Relaxed structures from a DFT study of C on O's site next to Ti on Zr's site in ZrO2 (P21/c); at a 4-fold site of O

They can include metastable forms, forms that only their symmetry keeps from distorting, and reference structures, such as a clean host or a free molecule. Many lattices were held, and may come from another functional. Learned potentials proposed many of the starting structures, and made any amorphous part.

A supercell with the defect (1 C, 47 O, 1 Ti and 23 Zr atoms, charge -2), relaxed in r2SCAN:
72
Lattice="-6.0151 5.2249 5.2704 -6.0151 -5.2249 5.2704 3.43 0 10.5114" pbc="T T T"
O -3.483 0.875 3.446
Zr -1.692 -0.272 3.746
Zr -4.642 2.387 4.149
Zr -4.679 -2.833 4.185
O -3.022 -1.7 4.457
O -1.121 1.329 5.136
C -0.537 -1.304 5.333
O -5.799 -1.257 5.406
O -5.769 3.963 5.366
O -3.932 -3.522 6.055
O -3.914 1.758 6.072
Zr -2.155 -2.363 6.345
Zr -2.177 2.842 6.355
Zr 0.019 0.21 6.778
Zr -5.104 0.268 6.846
O -3.408 -0.881 7.095
O -6.778 1.28 7.714
O -6.667 -3.902 7.778
O -1.548 1.359 7.779
O -6.215 -1.368 8.027
O -6.159 3.806 7.971
O -1.076 -1.325 8.05
O -4.344 -4.351 8.703
O -9.509 0.883 8.709
O -4.401 0.874 8.714
O 0.804 0.875 8.736
Zr -7.736 -0.174 9.001
Zr -2.708 -0.178 8.992
Zr 2.527 -0.231 8.986
Zr -5.541 -2.846 9.429
Ti -5.603 2.621 9.619
O -8.953 -1.709 9.719
O -3.816 -1.748 9.726
O -3.823 3.472 9.7
O -7.09 1.27 10.4
O -1.95 1.27 10.407
O -6.615 -1.253 10.649
O -1.49 -1.277 10.67
O -4.785 -3.484 11.34
O -4.756 1.734 11.324
O 0.37 1.732 11.337
Zr -3.062 -2.39 11.634
Zr -3.062 2.83 11.613
Zr -5.962 0.253 12.028
Zr -11.122 0.204 12.055
Zr -0.799 0.208 12.061
O -9.376 -0.863 12.346
O -4.242 -0.871 12.346
O 0.917 -0.911 12.334
O -4.21 4.363 12.354
O -2.394 -3.882 13.035
O -7.53 1.344 13.044
O -2.388 1.339 13.022
O -7.052 -1.343 13.275
O -1.928 -1.342 13.284
O -1.895 3.875 13.264
O -5.205 0.897 13.961
Zr -8.645 -0.237 14.259
Zr -3.486 -0.211 14.265
Zr -6.405 -2.845 14.683
Zr -6.425 2.405 14.683
O -4.682 -1.729 14.975
O -4.678 3.482 14.968
O -2.805 1.287 15.64
O -2.847 -3.956 15.666
O -7.991 1.262 15.67
O -7.499 -1.269 15.898
O -5.662 1.728 16.587
Zr -3.913 -2.388 16.895
Zr -3.897 2.805 16.891
Zr -6.833 0.219 17.319
O -5.125 -0.897 17.6

A supercell with the defect (1 C, 47 O, 1 Ti and 23 Zr atoms, charge -2), relaxed in HSE06:
72
Lattice="-6.0151 5.2249 5.2704 -6.0151 -5.2249 5.2704 3.43 0 10.5114" pbc="T T T"
O -3.473 0.895 3.424
Zr -1.702 -0.277 3.742
Zr -4.678 -2.837 4.186
Zr -4.637 2.386 4.15
O -3.035 -1.686 4.477
O -1.109 1.333 5.13
C -0.552 -1.295 5.346
O -5.814 -1.262 5.412
O -5.785 3.961 5.38
O -3.922 -3.548 6.033
O -3.903 1.738 6.051
Zr -2.164 -2.364 6.343
Zr -2.183 2.845 6.35
Zr 0.026 0.219 6.785
Zr -5.1 0.266 6.844
O -3.418 -0.906 7.112
O -6.791 1.24 7.668
O -6.66 -3.913 7.77
O -1.535 1.359 7.771
O -6.23 -1.379 8.035
O -6.185 3.79 7.988
O -1.088 -1.326 8.058
O -4.336 -4.334 8.683
O -9.498 0.902 8.687
O -4.389 0.875 8.686
O 0.814 0.896 8.719
Zr -7.737 -0.174 8.993
Zr -2.713 -0.18 8.986
Zr 2.52 -0.233 8.989
Zr -5.538 -2.851 9.432
O -8.967 -1.688 9.742
O -3.828 -1.73 9.746
Ti -5.605 2.655 9.665
O -3.829 3.502 9.733
O -7.073 1.281 10.382
O -1.944 1.274 10.398
O -1.501 -1.278 10.678
O -6.63 -1.248 10.657
O -4.775 -3.497 11.325
O -4.75 1.733 11.317
O 0.38 1.71 11.315
Zr -3.064 -2.386 11.633
Zr -3.059 2.836 11.618
Zr -5.957 0.259 12.027
Zr -11.12 0.202 12.056
Zr -0.797 0.21 12.061
O -9.393 -0.886 12.371
O -4.253 -0.883 12.362
O 0.901 -0.934 12.354
O -4.22 4.349 12.378
O -2.383 -3.882 13.027
O -7.52 1.341 13.032
O -2.375 1.338 13.012
O -7.067 -1.341 13.283
O -1.942 -1.341 13.292
O -1.909 3.878 13.276
O -5.197 0.913 13.942
Zr -8.647 -0.237 14.258
Zr -3.491 -0.213 14.265
Zr -6.404 -2.845 14.685
Zr -6.421 2.405 14.682
O -4.696 -1.709 14.996
O -4.691 3.499 14.989
O -2.792 1.29 15.622
O -2.836 -3.955 15.66
O -7.982 1.265 15.66
O -7.508 -1.269 15.908
O -5.656 1.708 16.564
Zr -3.92 -2.39 16.896
Zr -3.906 2.798 16.892
Zr -6.829 0.221 17.322
O -5.147 -0.928 17.625

A supercell with the defect (1 C, 47 O, 1 Ti and 23 Zr atoms, charge -2), relaxed in PBEsol:
72
Lattice="-6.0151 5.2249 5.2704 -6.0151 -5.2249 5.2704 3.43 0 10.5114" pbc="T T T"
O -3.477 0.88 3.44
Zr -1.691 -0.277 3.746
Zr -4.643 2.381 4.149
Zr -4.678 -2.841 4.186
O -3.025 -1.695 4.465
O -1.119 1.327 5.137
C -0.539 -1.302 5.335
O -5.801 -1.256 5.406
O -5.773 3.963 5.368
O -3.925 -3.528 6.048
O -3.907 1.755 6.065
Zr -2.151 -2.357 6.344
Zr -2.174 2.851 6.355
Zr 0.015 0.221 6.779
Zr -5.102 0.274 6.844
O -3.412 -0.887 7.099
O -6.777 1.279 7.71
O -6.666 -3.9 7.778
O -1.545 1.36 7.779
O -6.217 -1.369 8.028
O -1.079 -1.327 8.048
O -6.165 3.807 7.973
O -4.339 -4.347 8.696
O -9.501 0.889 8.701
O -4.393 0.878 8.705
O 0.809 0.881 8.728
Zr -7.731 -0.181 9
Zr -2.706 -0.186 8.99
Zr 2.527 -0.238 8.985
Zr -5.541 -2.854 9.429
Ti -5.608 2.613 9.622
O -8.958 -1.701 9.726
O -3.821 -1.744 9.732
O -3.831 3.478 9.708
O -7.086 1.271 10.4
O -1.948 1.269 10.406
O -6.618 -1.251 10.65
O -1.493 -1.276 10.668
O -4.779 -3.488 11.333
O -4.752 1.73 11.318
O 0.377 1.726 11.329
Zr -3.059 -2.384 11.634
Zr -3.062 2.836 11.613
Zr -5.963 0.259 12.029
Zr -11.126 0.211 12.055
Zr -0.801 0.215 12.061
O 0.91 -0.919 12.342
O -9.385 -0.871 12.354
O -4.248 -0.876 12.353
O -4.219 4.358 12.357
O -2.39 -3.881 13.034
O -7.528 1.343 13.044
O -2.385 1.339 13.021
O -7.055 -1.343 13.276
O -1.93 -1.343 13.285
O -1.899 3.874 13.266
O -5.199 0.902 13.954
Zr -8.644 -0.245 14.259
Zr -3.483 -0.218 14.265
Zr -6.407 -2.852 14.685
Zr -6.428 2.397 14.682
O -4.688 -1.722 14.983
O -4.684 3.487 14.974
O -2.801 1.287 15.638
O -2.844 -3.956 15.665
O -7.989 1.26 15.669
O -7.503 -1.269 15.899
O -5.657 1.722 16.579
Zr -3.91 -2.381 16.895
Zr -3.897 2.811 16.89
Zr -6.834 0.225 17.319
O -5.131 -0.904 17.608

A supercell with the defect (1 C, 47 O, 1 Ti and 23 Zr atoms, charge -2), relaxed in RPBE:
72
Lattice="-6.0151 5.2249 5.2704 -6.0151 -5.2249 5.2704 3.43 0 10.5114" pbc="T T T"
O -3.498 0.849 3.473
Zr -1.684 -0.275 3.746
Zr -4.646 2.382 4.149
Zr -4.681 -2.836 4.187
O -3.003 -1.725 4.427
O -1.131 1.317 5.142
C -0.526 -1.305 5.324
O -5.783 -1.253 5.401
O -5.755 3.966 5.357
O -3.948 -3.489 6.083
O -3.929 1.783 6.097
Zr -2.144 -2.359 6.34
Zr -2.174 2.843 6.354
Zr 0.013 0.206 6.773
Zr -5.104 0.271 6.851
O -3.391 -0.853 7.068
O -6.773 1.31 7.748
O -6.678 -3.891 7.784
O -1.56 1.36 7.784
O -6.201 -1.364 8.022
O -1.06 -1.33 8.038
O -6.143 3.814 7.961
O -4.359 -4.376 8.727
O -9.525 0.854 8.737
O -4.412 0.852 8.744
O 0.785 0.843 8.764
Zr -7.734 -0.179 9.003
Zr -2.702 -0.182 8.992
Zr 2.529 -0.234 8.982
Zr -5.541 -2.849 9.43
Ti -5.611 2.604 9.596
O -3.796 -1.777 9.697
O -8.935 -1.738 9.688
O -3.813 3.445 9.67
O -7.109 1.264 10.414
O -1.96 1.266 10.414
O -6.602 -1.253 10.643
O -1.478 -1.271 10.66
O -4.802 -3.458 11.367
O -4.77 1.751 11.353
O 0.353 1.764 11.365
Zr -3.058 -2.388 11.634
Zr -3.062 2.833 11.608
Zr -5.965 0.252 12.033
Zr -11.125 0.211 12.053
Zr -0.801 0.214 12.063
O 0.938 -0.879 12.301
O -9.358 -0.836 12.315
O -4.225 -0.847 12.32
O -4.195 4.39 12.321
O -2.406 -3.878 13.042
O -2.402 1.343 13.031
O -7.542 1.348 13.053
O -7.039 -1.348 13.268
O -1.913 -1.345 13.277
O -1.882 3.87 13.255
O -5.223 0.865 13.994
Zr -8.643 -0.242 14.258
Zr -3.481 -0.215 14.266
Zr -6.405 -2.85 14.682
Zr -6.427 2.403 14.685
O -4.661 -1.759 14.945
O -4.658 3.451 14.936
O -2.861 -3.961 15.672
O -8.002 1.256 15.678
O -2.819 1.281 15.655
O -7.487 -1.266 15.889
O -5.678 1.76 16.619
Zr -3.909 -2.384 16.894
Zr -3.893 2.812 16.889
Zr -6.836 0.222 17.318
O -5.102 -0.862 17.568
